Relaxed structures from a DFT study of one Nb atom on free-standing monolayer 1H-WSe2 with one Se vacancy in the upper face

They can include metastable forms and reference structures, such as a clean host or a free molecule. Learned potentials proposed many of the starting structures, and made any amorphous part.

A slab (NbSe53W27, net moment 3 μB), relaxed in r2SCAN+rVV10:
81
Lattice="14.8463 8.5715 0 -14.8463 8.5715 0 0 0 17" pbc="T T F"
Se -0.001 -0.001 6.651
Se -1.653 2.863 6.837
Se 1.637 2.912 6.798
Se -11.509 8.549 6.791
Se 11.54 8.57 6.837
Se -1.704 14.268 6.799
Se 1.687 14.262 6.791
Se -4.949 2.856 6.888
Se 4.943 2.858 6.875
Se -9.859 5.691 6.854
Se -6.587 5.712 6.899
Se -3.301 5.712 6.896
Se -0.011 5.747 6.871
Se 3.295 5.724 6.89
Se 6.582 5.715 6.899
Se 9.863 5.706 6.871
Se -8.25 8.576 6.893
Se -4.954 8.571 6.907
Se -1.659 8.584 6.898
Se 1.648 8.585 6.897
Se 4.947 8.575 6.907
Se 8.249 8.573 6.897
Se -6.611 11.422 6.897
Se -3.311 11.427 6.89
Se -0.005 11.432 6.875
Se 3.293 11.427 6.893
Se 6.606 11.418 6.899
W -13.253 9.484 8.371
W 0.006 15.306 8.372
W -1.551 0.895 8.454
W -3.289 3.787 8.544
W -0.01 3.813 8.495
W 3.28 3.792 8.525
W -11.535 6.658 8.476
W -8.252 6.664 8.55
W 11.538 6.672 8.495
W -9.936 9.523 8.529
W 9.922 9.524 8.544
W -1.646 12.406 8.525
W 1.631 12.413 8.529
W -6.592 3.805 8.563
W 6.582 3.805 8.559
W -4.945 6.663 8.57
W -1.652 6.671 8.556
W 1.64 6.671 8.552
W 4.937 6.666 8.568
W 8.242 6.666 8.557
W -6.609 9.523 8.568
W -3.305 9.533 8.567
W -0.005 9.539 8.558
W 3.294 9.532 8.568
W 6.603 9.521 8.57
W -4.958 12.386 8.553
W 4.949 12.384 8.55
Se 1.581 2.768 10.136
Se -1.608 14.389 10.137
Se -4.93 2.845 10.219
Se -1.59 2.768 10.171
Se 4.915 2.845 10.206
Se -9.919 5.725 10.195
Se -6.604 5.714 10.227
Se -3.286 5.69 10.222
Se -0.005 5.692 10.2
Se 3.276 5.688 10.213
Se 6.591 5.711 10.227
Se 9.913 5.728 10.201
Se -11.677 8.544 10.156
Se -8.29 8.573 10.212
Se -4.954 8.573 10.234
Se -1.651 8.578 10.226
Se 1.64 8.576 10.226
Se 4.944 8.574 10.234
Se 8.276 8.571 10.223
Se 11.654 8.563 10.171
Se -6.608 11.433 10.226
Se 6.595 11.432 10.227
Se -3.289 11.461 10.213
Se -0.007 11.463 10.206
Se 3.276 11.462 10.212
Se 1.608 14.41 10.157
Nb -14.645 8.456 10.349

A slab (NbSe53W27, net moment 3 μB), relaxed in r2SCAN+rVV10:
81
Lattice="14.8463 8.5715 0 -14.8463 8.5715 0 0 0 17" pbc="T T F"
Se -0.001 0.024 6.651
Se -1.652 2.926 6.791
Se 1.65 2.926 6.791
Se -11.506 8.556 6.797
Se 11.504 8.556 6.798
Se -1.654 14.303 6.838
Se 1.652 14.303 6.838
Se -4.948 2.875 6.876
Se 4.946 2.875 6.875
Se -9.875 5.712 6.871
Se -6.588 5.73 6.898
Se -3.304 5.734 6.894
Se 3.302 5.734 6.894
Se 6.586 5.73 6.898
Se 9.873 5.712 6.872
Se -0.001 5.783 6.856
Se -8.242 8.587 6.89
Se -4.947 8.592 6.908
Se -1.655 8.607 6.9
Se 1.653 8.607 6.9
Se 4.945 8.592 6.908
Se 8.24 8.587 6.891
Se -6.606 11.438 6.899
Se 6.604 11.438 6.899
Se -3.298 11.452 6.898
Se -0.001 11.452 6.89
Se 3.295 11.452 6.898
W -1.589 0.949 8.371
W 1.587 0.949 8.37
W -3.281 3.801 8.529
W -0.001 3.848 8.477
W 3.279 3.801 8.529
W -11.55 6.679 8.495
W 11.548 6.679 8.496
W -9.923 9.539 8.525
W 9.921 9.539 8.526
W -1.638 12.425 8.545
W 1.635 12.425 8.545
W -0.001 15.377 8.455
W -6.588 3.822 8.559
W 6.586 3.822 8.559
W -8.25 6.68 8.553
W -4.944 6.681 8.569
W -1.647 6.689 8.551
W 1.645 6.689 8.551
W 4.942 6.681 8.569
W 8.247 6.68 8.553
W -6.605 9.538 8.568
W 6.603 9.538 8.569
W -3.3 9.553 8.571
W -0.001 9.555 8.565
W 3.298 9.553 8.571
W -4.953 12.4 8.558
W 4.951 12.4 8.557
Se -11.66 8.58 10.137
Se 11.657 8.579 10.137
Se -1.563 2.782 10.157
Se 1.561 2.782 10.157
Se -4.923 2.857 10.207
Se 4.921 2.857 10.206
Se -9.92 5.745 10.201
Se -6.6 5.728 10.227
Se -3.282 5.701 10.213
Se -0.001 5.714 10.196
Se 3.28 5.701 10.213
Se 6.598 5.728 10.227
Se 9.917 5.744 10.202
Se -8.284 8.588 10.213
Se -4.95 8.59 10.235
Se -1.649 8.591 10.228
Se 1.646 8.591 10.228
Se 4.948 8.59 10.235
Se 8.281 8.588 10.213
Se -6.606 11.448 10.227
Se 6.603 11.448 10.227
Se -3.286 11.476 10.223
Se -0.001 11.475 10.22
Se 3.284 11.477 10.223
Se -1.604 14.406 10.171
Se 1.602 14.407 10.171
Nb 0.001 0.265 10.349

A slab (NbSe53W27, net moment 1 μB), relaxed in r2SCAN+rVV10:
81
Lattice="14.8463 8.5715 0 -14.8463 8.5715 0 0 0 17" pbc="T T F"
Nb 13.097 9.556 5.999
Se 0.129 17.042 7.279
Se 1.698 2.891 7.525
Se -1.633 2.952 7.523
Se 11.449 8.469 7.518
Se -1.678 14.187 7.522
Se -3.322 5.707 7.644
Se 3.311 5.72 7.649
Se 0.013 5.751 7.607
Se -11.555 8.593 7.602
Se 8.22 8.556 7.644
Se -9.885 11.418 7.64
Se -3.321 11.376 7.648
Se -0.007 11.383 7.639
Se 9.875 11.416 7.617
Se -4.997 14.217 7.606
Se 1.607 14.242 7.599
Se 4.927 14.272 7.635
Se -6.619 5.7 7.666
Se 6.586 5.697 7.659
Se -8.262 8.55 7.655
Se -4.969 8.543 7.673
Se -1.664 8.551 7.658
Se 1.653 8.569 7.663
Se 4.941 8.564 7.672
Se -6.618 11.388 7.663
Se 3.289 11.412 7.654
Se 6.579 11.414 7.666
W 1.483 1.013 9.136
W 13.45 9.357 9.136
W -0.158 15.31 9.132
W 0.061 3.802 9.22
W -3.283 15.149 9.218
W -3.308 3.758 9.268
W 3.289 3.786 9.283
W -4.959 6.636 9.331
W -1.651 6.631 9.303
W 8.256 6.647 9.302
W -8.284 6.65 9.321
W 1.647 6.654 9.311
W 4.946 6.655 9.331
W -9.922 9.519 9.296
W -6.623 9.491 9.337
W -3.313 9.493 9.331
W -0.012 9.502 9.323
W 3.293 9.522 9.337
W 6.597 9.508 9.331
W 9.915 9.518 9.267
W -8.258 12.363 9.324
W -4.962 12.35 9.31
W -1.657 12.362 9.281
W 1.619 12.365 9.295
W 4.923 12.381 9.321
W 8.247 12.355 9.315
W 3.242 15.245 9.252
Se -1.543 2.682 10.819
Se 11.733 8.528 10.816
Se 1.592 2.771 10.917
Se 0.001 5.653 10.95
Se -11.73 8.601 10.861
Se -4.916 14.277 10.948
Se -1.626 14.34 10.915
Se 1.509 14.39 10.859
Se -3.285 5.639 10.965
Se -6.622 5.686 10.986
Se 3.284 5.676 10.976
Se 6.609 5.703 10.985
Se -4.963 8.539 11.001
Se -1.657 8.53 10.985
Se -8.305 8.551 10.991
Se 1.64 8.551 10.991
Se 4.947 8.562 11.001
Se 8.298 8.558 10.965
Se -9.928 11.406 10.974
Se -6.608 11.408 10.991
Se -3.295 11.422 10.975
Se -0.018 11.428 10.972
Se 3.266 11.449 10.99
Se 6.588 11.424 10.985
Se 9.929 11.384 10.961
Se 4.869 14.306 10.962

A slab (NbSe53W27, net moment 1 μB), relaxed in r2SCAN+rVV10:
81
Lattice="14.8463 8.5715 0 -14.8463 8.5715 0 0 0 17" pbc="T T F"
Nb 0 15.134 6
Se -0.001 0.162 7.277
Se -11.471 8.595 7.523
Se 11.468 8.595 7.521
Se -1.767 14.249 7.515
Se 1.765 14.249 7.517
Se -1.688 2.839 7.599
Se 1.686 2.839 7.6
Se -4.97 2.871 7.638
Se 4.968 2.871 7.638
Se -9.838 5.705 7.606
Se -0.001 5.7 7.634
Se 9.835 5.705 7.604
Se -8.215 8.576 7.648
Se 8.213 8.577 7.647
Se -3.305 11.409 7.642
Se -0.001 11.413 7.615
Se 3.303 11.41 7.644
Se -6.577 5.716 7.663
Se -3.297 5.712 7.654
Se 3.295 5.712 7.654
Se 6.574 5.716 7.661
Se -4.938 8.566 7.671
Se -1.65 8.559 7.665
Se 1.648 8.559 7.665
Se 4.935 8.566 7.671
Se -6.598 11.424 7.657
Se 6.595 11.424 7.658
W -13.204 9.347 9.134
W 13.201 9.346 9.132
W 0 15.54 9.132
W -11.502 6.722 9.218
W 11.499 6.723 9.217
W -3.307 3.788 9.295
W -0.001 3.754 9.251
W 3.305 3.788 9.295
W -1.641 6.642 9.32
W 1.639 6.642 9.32
W -8.239 6.668 9.31
W -4.932 6.66 9.336
W 4.93 6.66 9.336
W 8.236 6.668 9.309
W -9.9 9.525 9.282
W -6.588 9.525 9.33
W -3.292 9.528 9.329
W -0.001 9.534 9.313
W 3.29 9.528 9.33
W 6.586 9.525 9.33
W 9.899 9.525 9.281
W -8.247 12.379 9.322
W -4.94 12.396 9.3
W -1.625 12.397 9.264
W 1.622 12.398 9.266
W 4.938 12.396 9.302
W 8.245 12.379 9.323
Se -1.574 14.465 10.814
Se 1.57 14.466 10.816
Se -1.607 2.68 10.858
Se 1.606 2.682 10.859
Se -9.93 5.744 10.949
Se 9.928 5.744 10.947
Se -11.629 8.563 10.916
Se 11.627 8.563 10.915
Se -0.001 5.633 10.962
Se -6.599 5.714 10.991
Se -3.276 5.673 10.989
Se 3.274 5.673 10.989
Se 6.597 5.714 10.99
Se -8.267 8.576 10.975
Se -4.936 8.573 11
Se -1.637 8.563 10.984
Se 1.635 8.563 10.985
Se 4.934 8.573 11
Se 8.266 8.575 10.974
Se -9.911 11.411 10.972
Se -6.581 11.441 10.983
Se 6.58 11.441 10.985
Se 9.909 11.411 10.972
Se -3.264 11.477 10.963
Se -0.002 11.477 10.958
Se 3.262 11.477 10.964

A slab (NbSe53W27, net moment 1 μB), relaxed in r2SCAN+rVV10:
81
Lattice="14.8463 8.5715 0 -14.8463 8.5715 0 0 0 17" pbc="T T F"
Se 1.519 3.511 6.516
Se -11.067 8.167 6.516
Se 14.717 8.52 6.808
Se 4.957 2.886 6.931
Nb 2.09 1.23 6.99
Se -1.745 2.885 7.007
Se 3.314 5.844 7.043
Se -8.149 8.554 7.043
Se 11.47 8.59 7.027
Se -1.693 14.245 7.027
Se 1.606 14.224 7.007
Se -6.592 5.7 7.119
Se -3.345 5.744 7.122
Se 9.874 5.724 7.092
Se 6.587 5.755 7.076
Se -0.109 5.866 7.084
Se -4.943 8.575 7.135
Se -1.692 8.615 7.142
Se 1.62 8.62 7.119
Se 4.934 8.61 7.135
Se 8.212 8.584 7.12
Se -6.589 11.434 7.076
Se -3.326 11.427 7.12
Se -0.037 11.419 7.119
Se 3.282 11.409 7.122
Se 6.595 11.406 7.142
Se 9.85 11.437 7.119
Se 5.005 14.151 7.084
W -1.639 0.952 8.624
W -0.031 3.831 8.603
W 3.261 3.824 8.569
W -9.925 9.519 8.569
W 3.282 15.236 8.603
W -0.015 15.283 8.624
W 6.564 3.813 8.69
W -8.262 6.662 8.74
W 1.618 6.692 8.74
W 11.561 6.698 8.71
W -3.327 3.815 8.757
W -4.976 6.673 8.805
W -1.713 6.709 8.8
W 4.936 6.684 8.763
W 8.23 6.674 8.767
W -6.61 9.54 8.763
W -3.328 9.55 8.815
W -0.029 9.54 8.805
W 3.271 9.532 8.805
W 6.586 9.521 8.815
W 9.879 9.526 8.766
W 4.933 12.34 8.8
W -4.972 12.398 8.767
W -1.678 12.399 8.766
W 1.62 12.39 8.757
W 8.227 12.384 8.805
W 1.073 0.644 9.043
Se -1.589 2.803 10.32
Se 1.58 2.812 10.282
Se 4.85 2.824 10.251
Se -11.642 8.569 10.282
Se 1.613 14.401 10.32
Se 3.258 5.641 10.352
Se -0.027 5.667 10.367
Se 6.57 5.682 10.407
Se 9.917 5.749 10.408
Se -8.352 8.608 10.352
Se 11.643 8.594 10.368
Se 9.898 11.421 10.447
Se -6.661 11.456 10.407
Se -0.027 11.469 10.447
Se 4.874 14.321 10.367
Se -1.603 14.393 10.368
Se -6.648 5.734 10.456
Se -3.326 5.695 10.464
Se -4.996 8.591 10.466
Se -1.678 8.594 10.484
Se 1.621 8.554 10.456
Se 4.922 8.556 10.466
Se 8.256 8.558 10.457
Se 6.583 11.428 10.484
Se -3.327 11.478 10.457
Se 3.249 11.45 10.464

A slab (NbSe53W27, net moment 3 μB), relaxed in r2SCAN+rVV10:
81
Lattice="14.8463 8.5715 0 -14.8463 8.5715 0 0 0 17" pbc="T T F"
Se -0.005 0.125 6.648
Se 1.648 3.105 6.647
Se -1.676 3.04 6.692
Se 9.647 5.583 6.817
Se -0.022 5.879 6.811
Se -1.935 14.142 6.789
Se 5.174 14.149 6.795
Se 1.867 14.19 6.778
Se -6.537 5.658 6.917
Se 6.511 5.678 6.914
Se -3.32 5.757 6.876
Se 3.294 5.792 6.862
Se -11.592 8.517 6.88
Se -8.291 8.514 6.91
Se 8.281 8.516 6.931
Se -5.01 8.551 6.905
Se -1.692 8.642 6.881
Se 4.98 8.574 6.906
Se 1.652 8.653 6.878
Se -6.709 11.348 6.92
Se 6.686 11.346 6.923
Se -9.951 11.389 6.879
Se -3.423 11.386 6.918
Se 3.374 11.407 6.902
Se 9.936 11.36 6.905
Se -0.036 11.495 6.888
Se 11.614 8.484 6.958
W 1.499 1.358 8.343
W -1.458 1.292 8.395
W -0.015 3.952 8.432
W 1.312 15.969 8.406
W -3.258 3.829 8.523
W 3.242 3.857 8.498
W -1.665 6.729 8.524
W 1.63 6.736 8.517
W -9.964 9.485 8.54
W -0.023 9.583 8.543
W 1.681 12.351 8.536
W 3.635 14.972 8.52
Nb -1.254 15.792 8.528
W 6.499 3.764 8.576
W -8.2 6.594 8.58
W 8.162 6.594 8.593
W -4.941 6.661 8.576
W 4.909 6.682 8.572
W -6.671 9.457 8.59
W -3.374 9.503 8.571
W 3.331 9.528 8.565
W 6.641 9.463 8.597
W 9.954 9.466 8.576
W -5.099 12.331 8.589
W -1.749 12.33 8.563
W 5.058 12.338 8.576
W 8.319 12.325 8.587
W -3.67 14.966 8.564
Se -11.834 8.54 10.052
Se 11.827 8.528 10.097
Se -4.852 2.804 10.228
Se 4.822 2.814 10.205
Se -1.556 2.958 10.201
Se 1.552 2.973 10.185
Se -3.269 5.721 10.209
Se 3.24 5.737 10.199
Se -0.014 5.794 10.17
Se -8.345 8.519 10.239
Se -1.666 8.608 10.21
Se 1.632 8.616 10.203
Se -3.398 11.381 10.232
Se 3.336 11.422 10.218
Se -0.018 11.474 10.205
Se 1.719 14.259 10.181
Se -6.537 5.666 10.252
Se 6.491 5.671 10.252
Se -4.995 8.544 10.258
Se 8.306 8.517 10.257
Se 4.95 8.564 10.256
Se -6.722 11.353 10.256
Se 6.677 11.36 10.257
Se -1.872 14.151 10.325
Se 5.105 14.178 10.332
Se 9.679 5.596 10.353

A slab (NbSe53W27, net moment 3 μB), relaxed in r2SCAN+rVV10:
81
Lattice="14.8463 8.5715 0 -14.8463 8.5715 0 0 0 17" pbc="T T F"
Se -1.649 13.43 6.126
Se 0.013 0.106 7.194
Se 11.526 8.59 7.296
Se -1.667 2.875 7.408
Se 1.688 2.879 7.416
Se 9.772 5.74 7.444
Se -3.423 11.343 7.373
Se 0.114 11.344 7.373
Se 4.947 2.871 7.493
Se -9.853 5.715 7.468
Se -6.589 5.718 7.49
Se -3.304 5.703 7.471
Se 0.003 5.71 7.463
Se 3.293 5.723 7.49
Se 6.539 5.72 7.498
Se -4.971 8.544 7.473
Se -1.654 8.547 7.456
Se -11.483 8.59 7.452
Se -8.245 8.577 7.488
Se 1.671 8.551 7.473
Se 4.942 8.576 7.503
Se 8.208 8.57 7.511
Se -6.649 11.425 7.484
Se 3.331 11.441 7.475
Se 6.596 11.433 7.498
Se 9.875 11.433 7.473
Se 1.646 14.373 7.526
Nb -1.508 15.218 7.695
W -1.655 12.321 8.844
W -13.213 9.491 9.042
W 13.241 9.487 8.975
W -3.294 3.785 9.123
W 0.01 3.768 9.088
W 3.292 3.815 9.147
W -1.652 6.649 9.131
W -11.459 6.675 9.148
W 1.639 6.659 9.148
W -6.602 9.513 9.149
W -3.314 9.519 9.11
W 0.008 9.518 9.109
W 9.918 9.527 9.13
W -4.966 12.403 9.093
W 1.652 12.385 9.1
W -6.6 3.818 9.155
W 6.57 3.823 9.168
W 8.167 6.65 9.178
W -8.23 6.672 9.159
W -4.935 6.658 9.153
W 4.914 6.672 9.177
W 11.205 6.851 9.17
W -9.89 9.541 9.156
W 3.294 9.534 9.152
W 6.583 9.537 9.172
W 4.958 12.406 9.16
W 0.457 15.733 9.294
Se -1.587 14.46 10.233
Se -1.594 2.741 10.724
Se -3.228 11.507 10.675
Se -0.076 11.499 10.678
Se 1.611 2.769 10.764
Se 4.93 2.863 10.831
Se -9.857 5.727 10.84
Se -6.579 5.72 10.825
Se -3.278 5.682 10.806
Se -0.012 5.665 10.785
Se 3.259 5.704 10.833
Se -11.607 8.586 10.79
Se -8.247 8.582 10.828
Se -4.93 8.582 10.809
Se -1.651 8.58 10.778
Se 1.625 8.582 10.805
Se 4.925 8.589 10.836
Se 8.256 8.586 10.817
Se 11.63 8.649 10.815
Se -6.581 11.432 10.791
Se 6.597 11.444 10.832
Se 9.905 11.42 10.802
Se 3.273 11.451 10.802
Se 6.54 5.712 10.858
Se 9.813 5.665 10.873
Se 1.721 14.304 10.874

A slab (NbSe53W27, net moment 3 μB), relaxed in r2SCAN+rVV10:
81
Lattice="14.8463 8.5715 0 -14.8463 8.5715 0 0 0 17" pbc="T T F"
Se -1.61 13.73 5.649
Nb -1.548 15.037 7.57
Se -0.009 0.011 7.663
Se -1.662 2.836 7.884
Se 1.664 2.815 7.917
Se -3.302 5.718 7.949
Se -0.001 5.723 7.936
Se 11.579 8.526 7.872
Se -11.56 8.579 7.931
Se 9.89 11.415 7.94
Se 4.932 14.286 7.949
Se 4.955 2.859 7.968
Se -6.599 5.726 7.958
Se 3.297 5.711 7.963
Se 6.608 5.712 7.986
Se -8.253 8.583 7.971
Se -4.938 8.603 7.98
Se -1.655 8.604 7.971
Se 1.632 8.599 7.971
Se 4.939 8.571 7.977
Se 8.241 8.553 7.963
Se -6.586 11.437 7.994
Se 3.271 11.442 7.974
Se 6.586 11.426 7.962
Se -3.261 11.515 7.998
Se -0.053 11.509 7.99
Se -4.916 14.269 7.988
Se 1.547 14.297 7.986
W -13.325 9.419 9.527
W 13.306 9.452 9.484
W -6.596 3.808 9.612
W -3.289 3.778 9.588
W -0.005 3.767 9.557
W 3.285 3.785 9.615
W 6.593 3.806 9.649
W -8.261 6.669 9.621
W -4.942 6.672 9.625
W -1.65 6.665 9.614
W 1.639 6.666 9.619
W 4.94 6.662 9.639
W -9.925 9.527 9.625
W -6.604 9.526 9.647
W 3.289 9.536 9.638
W 6.603 9.521 9.632
W 9.917 9.503 9.602
W -3.287 9.561 9.648
W -0.015 9.558 9.641
W 1.624 12.403 9.646
W 4.936 12.39 9.627
W -1.645 12.553 9.646
W 3.267 15.247 9.603
W 8.266 6.667 9.651
W -4.936 12.402 9.664
W -3.269 15.214 9.681
W 0.056 15.464 9.681
Se -1.596 2.743 11.204
Se 1.581 2.74 11.222
Se -11.673 8.575 11.245
Se 11.665 8.601 11.237
Se 4.921 2.849 11.3
Se -9.922 5.733 11.279
Se -6.599 5.714 11.281
Se -3.286 5.681 11.27
Se -0.007 5.666 11.255
Se 3.272 5.692 11.288
Se 6.593 5.718 11.307
Se 9.9 5.718 11.345
Se -8.278 8.567 11.296
Se -4.939 8.577 11.302
Se -1.648 8.57 11.295
Se 1.634 8.576 11.293
Se 4.944 8.574 11.299
Se 8.281 8.585 11.293
Se -6.6 11.426 11.317
Se 3.287 11.446 11.303
Se 6.599 11.437 11.285
Se 9.913 11.408 11.261
Se -3.246 11.489 11.307
Se -0.039 11.484 11.302
Se 1.64 14.346 11.303
Se -1.558 14.45 11.351

A slab (NbSe53W27, net moment 3 μB), relaxed in r2SCAN+rVV10:
81
Lattice="14.8463 8.5715 0 -14.8463 8.5715 0 0 0 17" pbc="T T F"
Se 11.338 9.301 6.444
Se -1.123 13.741 6.445
Se 14.731 8.505 6.671
Nb 12.364 7.139 6.815
Se -1.663 3.032 6.933
Se 1.795 14.187 6.932
Se 1.632 2.806 6.999
Se -11.601 8.582 6.999
Se 4.952 2.86 7.07
Se -5.067 3.025 7.103
Se -9.855 5.694 7.077
Se 3.299 5.692 7.095
Se 6.623 5.724 7.121
Se -6.617 5.766 7.131
Se -3.326 5.782 7.098
Se 0.004 5.761 7.077
Se 1.685 8.53 7.131
Se -8.267 8.583 7.095
Se -4.96 8.585 7.129
Se -1.648 8.561 7.128
Se 4.954 8.555 7.129
Se 8.223 8.585 7.09
Se 0.086 11.243 7.103
Se -6.578 11.446 7.121
Se -3.301 11.401 7.089
Se 3.344 11.372 7.098
Se 6.59 11.436 7.128
Se 10.036 5.794 7.164
W -1.72 1 8.368
W 0.007 15.154 8.369
W 1.405 0.811 8.548
W -3.306 3.849 8.711
W -0.004 3.797 8.659
W 3.267 3.753 8.716
W -9.963 9.525 8.716
W 9.916 9.597 8.658
W -1.577 12.36 8.657
W 1.68 12.356 8.711
W 3.286 15.241 8.659
W 6.591 3.806 8.765
W -6.653 3.876 8.81
W 1.658 6.63 8.779
W 4.942 6.641 8.777
W -8.275 6.693 8.779
W -4.96 6.69 8.802
W -1.657 6.66 8.778
W 8.281 6.698 8.783
W 0.03 9.444 8.809
W -6.625 9.531 8.777
W -3.293 9.527 8.786
W 3.313 9.503 8.802
W 6.604 9.528 8.786
W -4.906 12.395 8.782
W 4.939 12.379 8.778
W 11.545 6.667 9.046
Se -1.611 2.735 10.253
Se 1.538 2.672 10.285
Se -11.763 8.567 10.285
Se 11.674 8.732 10.323
Se -1.447 14.316 10.321
Se 1.563 14.38 10.254
Se 4.901 2.83 10.4
Se -4.943 2.878 10.387
Se -0.005 5.638 10.406
Se 3.286 5.63 10.425
Se -3.296 5.692 10.441
Se 6.603 5.713 10.429
Se -8.328 8.603 10.424
Se 8.319 8.614 10.405
Se -6.598 11.434 10.429
Se 0.021 11.424 10.387
Se 3.281 11.443 10.441
Se -3.227 11.469 10.405
Se 4.88 14.32 10.406
Se -6.631 5.767 10.475
Se -1.658 8.548 10.466
Se 1.678 8.517 10.475
Se 4.967 8.543 10.456
Se -4.965 8.602 10.455
Se 6.574 11.433 10.467
Se 9.802 5.659 10.557

A slab (NbSe53W27, net moment 3 μB), relaxed in r2SCAN+rVV10:
81
Lattice="14.8463 8.5715 0 -14.8463 8.5715 0 0 0 17" pbc="T T F"
Se 14.839 8.568 6.651
Se -1.649 2.882 6.819
Se 1.644 2.894 6.813
Se -11.519 8.549 6.814
Se 11.507 8.547 6.814
Se -1.692 14.264 6.814
Se 1.671 14.274 6.819
Se 4.942 2.854 6.88
Se -6.59 5.707 6.907
Se -3.303 5.704 6.906
Se 3.294 5.718 6.897
Se 6.578 5.71 6.901
Se 9.859 5.693 6.873
Se -0.008 5.75 6.871
Se -8.248 8.566 6.898
Se -4.952 8.562 6.914
Se -1.659 8.579 6.907
Se 1.647 8.584 6.907
Se 4.939 8.574 6.914
Se 8.236 8.569 6.897
Se -6.613 11.414 6.901
Se -3.309 11.42 6.896
Se -0.004 11.43 6.89
Se 3.288 11.431 6.906
Se 6.6 11.418 6.907
Se 9.896 11.425 6.89
Se 4.975 14.262 6.871
W 1.567 0.906 8.399
W 13.262 9.472 8.407
W -0.013 15.321 8.407
W -3.282 3.774 8.546
W 0 3.818 8.496
W 3.28 3.788 8.534
W -11.54 6.664 8.496
W 11.536 6.661 8.492
W -9.927 9.519 8.534
W 9.914 9.516 8.538
W -1.649 12.399 8.537
W 1.627 12.415 8.546
W 6.582 3.801 8.562
W -8.254 6.658 8.56
W -4.946 6.655 8.579
W -1.651 6.665 8.563
W 1.639 6.667 8.56
W 4.935 6.663 8.573
W 8.238 6.66 8.557
W -6.609 9.515 8.574
W -3.306 9.527 8.576
W -0.006 9.534 8.569
W 3.291 9.533 8.578
W 6.598 9.518 8.576
W -4.96 12.377 8.557
W 4.946 12.382 8.563
W 8.253 12.371 8.57
Se -1.568 2.749 10.17
Se 1.578 2.766 10.151
Se 4.918 2.84 10.212
Se -6.604 5.706 10.236
Se -3.284 5.677 10.226
Se -0.004 5.689 10.209
Se 3.276 5.684 10.221
Se 6.591 5.707 10.23
Se 9.91 5.722 10.201
Se -11.664 8.556 10.152
Se -8.287 8.568 10.221
Se -4.955 8.567 10.241
Se -1.653 8.57 10.235
Se 1.639 8.571 10.235
Se 4.941 8.57 10.241
Se 8.272 8.565 10.222
Se 11.645 8.553 10.157
Se -6.61 11.427 10.23
Se 6.595 11.427 10.235
Se 9.918 11.406 10.219
Se -3.293 11.453 10.222
Se -0.01 11.458 10.219
Se 3.274 11.462 10.226
Se 4.924 14.296 10.209
Se -1.617 14.38 10.157
Se 1.596 14.412 10.17
Nb 0.011 0.005 10.349

A slab (NbSe53W27, net moment 3 μB), relaxed in r2SCAN+rVV10:
81
Lattice="14.8463 8.5715 0 -14.8463 8.5715 0 0 0 17" pbc="T T F"
Se -1.286 13.975 6.53
Se 1.908 14.158 6.811
Se -0.03 17.023 6.813
Se 1.629 2.803 6.946
Se -1.641 2.974 6.912
Se -4.958 3.107 6.927
Se 6.391 5.58 6.91
Se -11.567 8.545 6.935
Se 11.492 8.903 6.913
Se -9.786 5.675 6.987
Se 3.245 5.668 7.014
Se -6.573 5.784 7.032
Se -3.271 5.808 7.015
Se 0.009 5.76 6.984
Se 1.712 8.544 7.007
Se 5.001 8.525 7.042
Se -8.257 8.567 7
Se -4.937 8.608 7.027
Se -1.612 8.602 7.005
Se 0.125 11.333 6.97
Se -9.966 11.353 6.994
Se -6.66 11.396 7.01
Se -3.286 11.43 6.969
Se 3.415 11.354 7.002
Se 6.67 11.405 7.042
Se -5.067 14.208 6.98
Se 8.309 8.505 7.09
Nb -2.24 15.498 8.184
W 0.32 15.094 8.442
W -1.479 1.099 8.53
W -13.334 9.417 8.539
W 0.003 3.831 8.617
W -11.475 6.625 8.599
W -4.96 12.306 8.65
W -1.545 12.365 8.552
W 1.764 12.361 8.617
W 3.242 3.736 8.657
W 6.485 3.753 8.679
W -6.567 3.891 8.712
W -3.274 3.897 8.668
W 7.885 6.358 8.689
W 4.894 6.591 8.695
W -8.227 6.692 8.686
W -4.919 6.722 8.699
W -1.613 6.715 8.676
W 1.641 6.657 8.68
W 10.145 7.468 8.661
W -9.948 9.471 8.652
W -6.63 9.519 8.682
W 0.073 9.5 8.67
W 3.352 9.476 8.692
W 6.633 9.504 8.712
W -3.258 9.571 8.667
W 9.923 9.976 8.687
W 5.021 12.36 8.682
Se 11.717 8.698 10.221
Se -1.4 14.344 10.193
Se 1.552 2.707 10.268
Se -1.574 2.864 10.308
Se 3.224 5.634 10.346
Se 9.764 5.639 10.332
Se -9.867 5.712 10.33
Se 0.005 5.701 10.333
Se -11.693 8.524 10.255
Se 8.354 8.507 10.302
Se -4.924 8.635 10.345
Se -1.611 8.618 10.342
Se -9.992 11.335 10.341
Se -6.639 11.409 10.332
Se 0.069 11.447 10.275
Se 3.354 11.406 10.333
Se -3.225 11.515 10.282
Se 1.772 14.276 10.289
Se -6.583 5.797 10.373
Se -3.246 5.786 10.353
Se 4.985 8.524 10.364
Se -8.291 8.58 10.353
Se 1.688 8.553 10.361
Se 6.646 11.42 10.369
Se -4.901 3.076 10.47
Se 6.392 5.57 10.466
